Relaxed structures from a DFT study of PhSH adsorbed on amorphous SiO2 with 4.1 OH per nm²

They can include metastable forms and reference structures, such as a clean host or a free molecule. Learned potentials proposed many of the starting structures, and made any amorphous part.

A slab (C6H18O60SSi29), relaxed in r2SCAN+rVV10 with the first 34 atoms held:
114
Lattice="12.0481 0 0 -0.1842 12.0409 0 0 0 32" pbc="T T F"
H 6.495 8.504 5
H 1.397 2.37 5.221
H 5.891 4.253 5.189
H 11.44 11.547 5.236
O 0.269 11.591 5.618
O 0.771 2.226 5.933
O 8.161 3.645 6.092
H 10.633 4.226 6.212
Si 6.606 3.958 6.436
Si 6.571 8.685 6.449
Si 0.771 0.764 6.654
O 7.192 10.182 6.744
H 2.94 4.14 6.884
Si 9.444 3.98 7.027
O 5.941 2.668 7.147
O 7.549 7.546 7.092
O 5.076 8.57 7.086
O 2.237 0.405 7.21
O 6.488 5.182 7.481
O 9.145 0.083 7.704
O 11.695 0.874 7.784
O 9.067 5.368 7.81
O 3.884 10.753 7.875
O 9.703 2.679 7.951
Si 7.654 6.183 7.968
Si 7.948 10.878 8
Si 3.326 0.06 8.346
Si 10.2 1.178 8.301
Si 4.285 9.267 8.312
O 8.806 9.659 8.647
O 2.967 8.441 8.835
O 6.863 11.426 9.101
O 5.329 9.28 9.562
O 2.308 11.819 9.685
Si 3.018 4.297 8.33
O 3.01 5.892 8.466
O 4.471 1.165 8.662
Si 5.368 2.515 8.671
O 4.39 3.75 8.989
O 1.813 3.586 9.149
O 7.316 6.416 9.536
Si 2.842 7.022 9.577
O 6.527 2.618 9.818
O 10.358 1.095 9.902
Si 9.193 9.468 10.214
O 1.397 6.793 10.279
O 11.732 3.283 10.539
O 10.68 9.991 10.495
O 4.126 7.034 10.583
Si 1.299 3.319 10.664
O 8.996 7.955 10.711
Si 7.11 11.492 10.704
O 9.052 3.183 10.762
Si 10.461 2.368 10.908
Si 4.955 8.404 10.911
O 7.982 0.858 11.03
Si 7.625 2.43 11.005
Si 7.65 7.081 10.964
Si 2.005 0.285 11.137
O 8.174 10.355 11.104
O 1.939 1.916 11.21
O 0.331 11.783 11.37
O 6.401 7.997 11.489
O 1.685 4.583 11.63
O 5.865 11.343 11.726
Si 1.175 6.129 11.752
O 3.97 9.271 11.849
Si 11.425 10.57 11.804
O 7.927 6.05 12.171
O 2.762 11.639 12.273
O 10.736 1.835 12.402
O 11.72 6.144 12.374
O 0.227 9.321 12.366
O 7.168 2.756 12.521
H 4.523 2.602 12.641
O 1.966 7.197 12.701
H 5.52 4.864 12.794
O 10.36 11.218 12.87
Si 3.371 10.289 12.956
C 4.126 3.325 13.343
C 4.684 4.595 13.429
Si 1.173 8.461 13.37
Si 5.958 11.293 13.379
Si 10.315 0.696 13.457
H 8.014 10.413 13.47
Si 8.242 6.484 13.725
O 9.703 7.217 13.721
O 8.768 0.937 13.825
O 7.138 10.271 13.849
Si 7.41 1.862 13.885
Si 11.19 6.615 13.861
O 2.283 9.512 13.884
O 4.574 10.696 13.936
O 6.248 0.741 13.956
H 2.647 1.963 14.097
H 7.049 8.376 14.119
C 3.064 2.962 14.157
C 4.168 5.512 14.335
O 7.108 7.434 14.345
H 4.607 6.5 14.415
O 0.158 7.77 14.433
O 8.347 5.144 14.639
O 11.295 0.913 14.738
H 9.258 4.983 14.948
O 11.052 5.365 14.877
C 2.536 3.893 15.048
H 7.553 3.721 15.07
C 3.089 5.17 15.14
O 7.354 2.771 15.189
H 11.802 4.843 15.243
H 0.681 2.471 15.412
H 11.214 0.302 15.474
H 2.677 5.891 15.837
S 1.186 3.495 16.127

A slab (C6H18O60SSi29), relaxed in r2SCAN+rVV10 with the first 34 atoms held:
114
Lattice="12.0481 0 0 -0.1842 12.0409 0 0 0 32" pbc="T T F"
H 6.495 8.504 5
H 1.397 2.37 5.221
H 5.891 4.253 5.189
H 11.44 11.547 5.236
O 0.269 11.591 5.618
O 0.771 2.226 5.933
O 8.161 3.645 6.092
H 10.633 4.226 6.212
Si 6.606 3.958 6.436
Si 6.571 8.685 6.449
Si 0.771 0.764 6.654
O 7.192 10.182 6.744
H 2.94 4.14 6.884
Si 9.444 3.98 7.027
O 5.941 2.668 7.147
O 7.549 7.546 7.092
O 5.076 8.57 7.086
O 2.237 0.405 7.21
O 6.488 5.182 7.481
O 9.145 0.083 7.704
O 11.695 0.874 7.784
O 9.067 5.368 7.81
O 3.884 10.753 7.875
O 9.703 2.679 7.951
Si 7.654 6.183 7.968
Si 7.948 10.878 8
Si 3.326 0.06 8.346
Si 10.2 1.178 8.301
Si 4.285 9.267 8.312
O 8.806 9.659 8.647
O 2.967 8.441 8.835
O 6.863 11.426 9.101
O 5.329 9.28 9.562
O 2.308 11.819 9.685
Si 3.019 4.29 8.327
O 3.015 5.886 8.455
O 4.471 1.164 8.662
Si 5.368 2.514 8.667
O 4.387 3.746 8.991
O 1.813 3.567 9.141
O 7.322 6.414 9.538
Si 2.85 7.016 9.566
O 6.538 2.625 9.799
O 10.35 1.091 9.903
Si 9.198 9.473 10.216
O 1.405 6.768 10.263
O 10.688 9.985 10.505
O 11.736 3.265 10.55
O 4.133 7.025 10.572
Si 1.304 3.3 10.656
O 8.997 7.96 10.711
Si 7.107 11.493 10.704
O 9.05 3.179 10.781
Si 10.456 2.356 10.92
Si 4.957 8.399 10.909
O 7.961 0.867 11.043
Si 7.611 2.441 11.004
Si 7.653 7.084 10.966
Si 2.013 0.268 11.146
O 8.181 10.365 11.101
O 1.95 1.908 11.235
O 0.339 11.77 11.382
O 6.403 7.996 11.488
O 1.716 4.56 11.621
Si 1.197 6.11 11.738
O 5.862 11.33 11.723
O 3.969 9.258 11.848
Si 11.424 10.563 11.822
O 7.936 6.063 12.182
O 2.772 11.62 12.274
O 10.732 1.82 12.412
O 11.74 6.099 12.35
O 0.218 9.31 12.396
O 7.112 2.787 12.504
O 1.975 7.186 12.682
O 10.35 11.226 12.866
Si 3.375 10.269 12.964
Si 1.181 8.438 13.379
Si 5.952 11.304 13.375
Si 10.285 0.687 13.477
H 3.822 3.555 13.51
H 5.373 5.47 13.545
H 8.044 10.507 13.537
Si 8.269 6.514 13.726
O 9.749 7.195 13.725
O 8.737 0.987 13.813
H 1.521 2.63 13.764
Si 11.221 6.564 13.84
O 6.211 0.763 13.934
Si 7.366 1.89 13.864
O 2.291 9.49 13.889
O 7.156 10.318 13.863
O 4.586 10.674 13.938
H 7.145 8.464 14.092
C 3.631 4.397 14.165
C 4.506 5.474 14.196
O 7.185 7.523 14.332
O 0.178 7.713 14.43
O 8.323 5.185 14.663
O 11.211 0.75 14.8
H 11.758 4.562 14.803
O 11.085 5.275 14.821
H 9.233 4.985 14.949
S 1.346 3.064 15.024
C 2.502 4.412 14.982
H 7.505 3.755 15.051
C 4.277 6.548 15.05
H 4.977 7.371 15.074
O 7.299 2.806 15.165
H 10.98 1.359 15.504
C 2.265 5.484 15.84
C 3.16 6.546 15.874
H 1.384 5.494 16.471
H 2.973 7.379 16.541

A slab (C6H18O60SSi29), relaxed in r2SCAN+rVV10 with the first 34 atoms held:
114
Lattice="12.0481 0 0 -0.1842 12.0409 0 0 0 32" pbc="T T F"
H 6.495 8.504 5
H 1.397 2.37 5.221
H 5.891 4.253 5.189
H 11.44 11.547 5.236
O 0.269 11.591 5.618
O 0.771 2.226 5.933
O 8.161 3.645 6.092
H 10.633 4.226 6.212
Si 6.606 3.958 6.436
Si 6.571 8.685 6.449
Si 0.771 0.764 6.654
O 7.192 10.182 6.744
H 2.94 4.14 6.884
Si 9.444 3.98 7.027
O 5.941 2.668 7.147
O 7.549 7.546 7.092
O 5.076 8.57 7.086
O 2.237 0.405 7.21
O 6.488 5.182 7.481
O 9.145 0.083 7.704
O 11.695 0.874 7.784
O 9.067 5.368 7.81
O 3.884 10.753 7.875
O 9.703 2.679 7.951
Si 7.654 6.183 7.968
Si 7.948 10.878 8
Si 3.326 0.06 8.346
Si 10.2 1.178 8.301
Si 4.285 9.267 8.312
O 8.806 9.659 8.647
O 2.967 8.441 8.835
O 6.863 11.426 9.101
O 5.329 9.28 9.562
O 2.308 11.819 9.685
Si 3.02 4.291 8.327
O 3.013 5.887 8.455
O 4.47 1.165 8.662
Si 5.368 2.515 8.668
O 4.39 3.749 8.99
O 1.817 3.566 9.141
O 7.321 6.413 9.538
Si 2.849 7.016 9.568
O 6.536 2.623 9.802
O 10.355 1.096 9.902
Si 9.196 9.472 10.216
O 1.406 6.768 10.268
O 11.738 3.276 10.542
O 10.684 9.987 10.508
O 4.133 7.026 10.572
Si 1.306 3.303 10.656
O 8.997 7.959 10.711
Si 7.108 11.495 10.704
O 9.05 3.183 10.775
Si 10.46 2.366 10.911
Si 4.958 8.399 10.91
O 7.969 0.866 11.035
Si 7.615 2.439 11.003
Si 7.653 7.082 10.966
Si 2.011 0.269 11.146
O 8.178 10.363 11.101
O 1.945 1.907 11.233
O 0.337 11.769 11.385
O 6.403 7.995 11.488
O 1.721 4.559 11.623
Si 1.201 6.108 11.744
O 5.862 11.338 11.723
O 3.97 9.258 11.849
Si 11.422 10.562 11.826
O 7.937 6.061 12.181
O 2.771 11.621 12.273
O 10.739 1.833 12.402
O 11.747 6.095 12.362
O 0.218 9.311 12.398
O 7.125 2.775 12.508
O 1.979 7.188 12.685
O 10.347 11.223 12.875
Si 3.376 10.271 12.962
Si 1.183 8.438 13.379
Si 5.953 11.304 13.375
Si 10.298 0.703 13.463
H 3.793 3.55 13.546
H 5.369 5.446 13.536
H 8.036 10.49 13.489
Si 8.276 6.509 13.725
O 9.753 7.197 13.719
O 8.744 0.96 13.805
O 6.22 0.758 13.943
Si 7.382 1.879 13.868
H 1.484 2.647 13.855
Si 11.223 6.563 13.85
O 2.289 9.496 13.889
O 7.159 10.313 13.852
O 4.586 10.677 13.937
H 7.15 8.458 14.085
C 3.619 4.405 14.189
C 4.507 5.472 14.194
O 7.195 7.521 14.335
O 0.179 7.72 14.434
O 11.263 0.934 14.741
O 8.336 5.179 14.66
O 11.077 5.29 14.842
H 11.743 4.566 14.854
H 9.247 4.983 14.948
C 2.498 4.445 15.017
C 4.298 6.563 15.032
H 5.01 7.376 15.036
S 1.317 3.123 15.101
H 7.533 3.743 15.056
O 7.316 2.796 15.167
H 11.162 0.395 15.527
C 2.284 5.535 15.859
C 3.19 6.587 15.867
H 1.408 5.565 16.497
H 3.02 7.433 16.522

A slab (C6H18O60SSi29), relaxed in r2SCAN+rVV10 with the first 34 atoms held:
114
Lattice="12.0481 0 0 -0.1842 12.0409 0 0 0 32" pbc="T T F"
H 6.495 8.504 5
H 1.397 2.37 5.221
H 5.891 4.253 5.189
H 11.44 11.547 5.236
O 0.269 11.591 5.618
O 0.771 2.226 5.933
O 8.161 3.645 6.092
H 10.633 4.226 6.212
Si 6.606 3.958 6.436
Si 6.571 8.685 6.449
Si 0.771 0.764 6.654
O 7.192 10.182 6.744
H 2.94 4.14 6.884
Si 9.444 3.98 7.027
O 5.941 2.668 7.147
O 7.549 7.546 7.092
O 5.076 8.57 7.086
O 2.237 0.405 7.21
O 6.488 5.182 7.481
O 9.145 0.083 7.704
O 11.695 0.874 7.784
O 9.067 5.368 7.81
O 3.884 10.753 7.875
O 9.703 2.679 7.951
Si 7.654 6.183 7.968
Si 7.948 10.878 8
Si 3.326 0.06 8.346
Si 10.2 1.178 8.301
Si 4.285 9.267 8.312
O 8.806 9.659 8.647
O 2.967 8.441 8.835
O 6.863 11.426 9.101
O 5.329 9.28 9.562
O 2.308 11.819 9.685
Si 3.015 4.294 8.329
O 3.018 5.89 8.456
O 4.472 1.163 8.661
Si 5.366 2.515 8.669
O 4.383 3.745 8.99
O 1.804 3.59 9.146
O 7.321 6.421 9.536
Si 2.85 7.018 9.567
O 6.527 2.622 9.812
O 10.351 1.097 9.903
Si 9.2 9.475 10.214
O 1.401 6.788 10.261
O 11.723 3.285 10.543
O 10.684 10.004 10.499
O 4.133 7.026 10.575
Si 1.292 3.315 10.662
O 9 7.963 10.717
Si 7.107 11.489 10.704
O 9.039 3.179 10.786
Si 10.453 2.366 10.915
Si 4.956 8.4 10.909
O 7.963 0.86 11.04
Si 7.605 2.432 11.014
Si 7.655 7.085 10.964
Si 2.016 0.282 11.142
O 8.18 10.36 11.103
O 1.936 1.914 11.204
O 0.354 11.759 11.403
O 6.402 7.993 11.493
O 1.689 4.58 11.626
Si 1.18 6.128 11.732
O 5.865 11.316 11.727
O 3.96 9.261 11.841
Si 11.424 10.561 11.824
O 7.945 6.051 12.168
O 11.716 6.151 12.336
O 2.799 11.652 12.265
O 10.739 1.829 12.403
O 0.188 9.284 12.386
O 7.117 2.754 12.525
O 1.969 7.189 12.688
Si 3.372 10.285 12.95
O 10.359 11.221 12.882
H 4.176 2.603 13.174
Si 1.177 8.446 13.374
Si 5.959 11.264 13.378
Si 10.312 0.702 13.47
H 8.022 10.403 13.473
Si 8.258 6.453 13.724
O 8.756 0.949 13.812
H 4.951 4.859 13.761
Si 11.211 6.59 13.836
O 9.717 7.181 13.762
O 7.146 10.249 13.85
Si 7.385 1.848 13.88
C 3.607 3.192 13.885
O 2.257 9.536 13.861
O 4.581 10.657 13.937
O 6.237 0.714 13.951
H 7.057 8.338 14.122
H 2.111 1.673 14.196
C 4.048 4.466 14.216
O 7.115 7.396 14.353
O 0.174 7.728 14.437
C 2.451 2.669 14.451
O 8.352 5.103 14.625
O 11.272 0.938 14.754
O 11.12 5.281 14.802
H 11.903 4.717 14.875
H 9.26 4.903 14.91
H 5.016 6.873 14.998
H 7.525 3.695 15.079
C 3.336 5.236 15.139
O 7.301 2.751 15.188
C 1.738 3.434 15.37
H 11.186 0.355 15.509
S 3.834 6.845 15.641
C 2.173 4.71 15.714
H 0.857 3.014 15.845
H 1.636 5.29 16.457
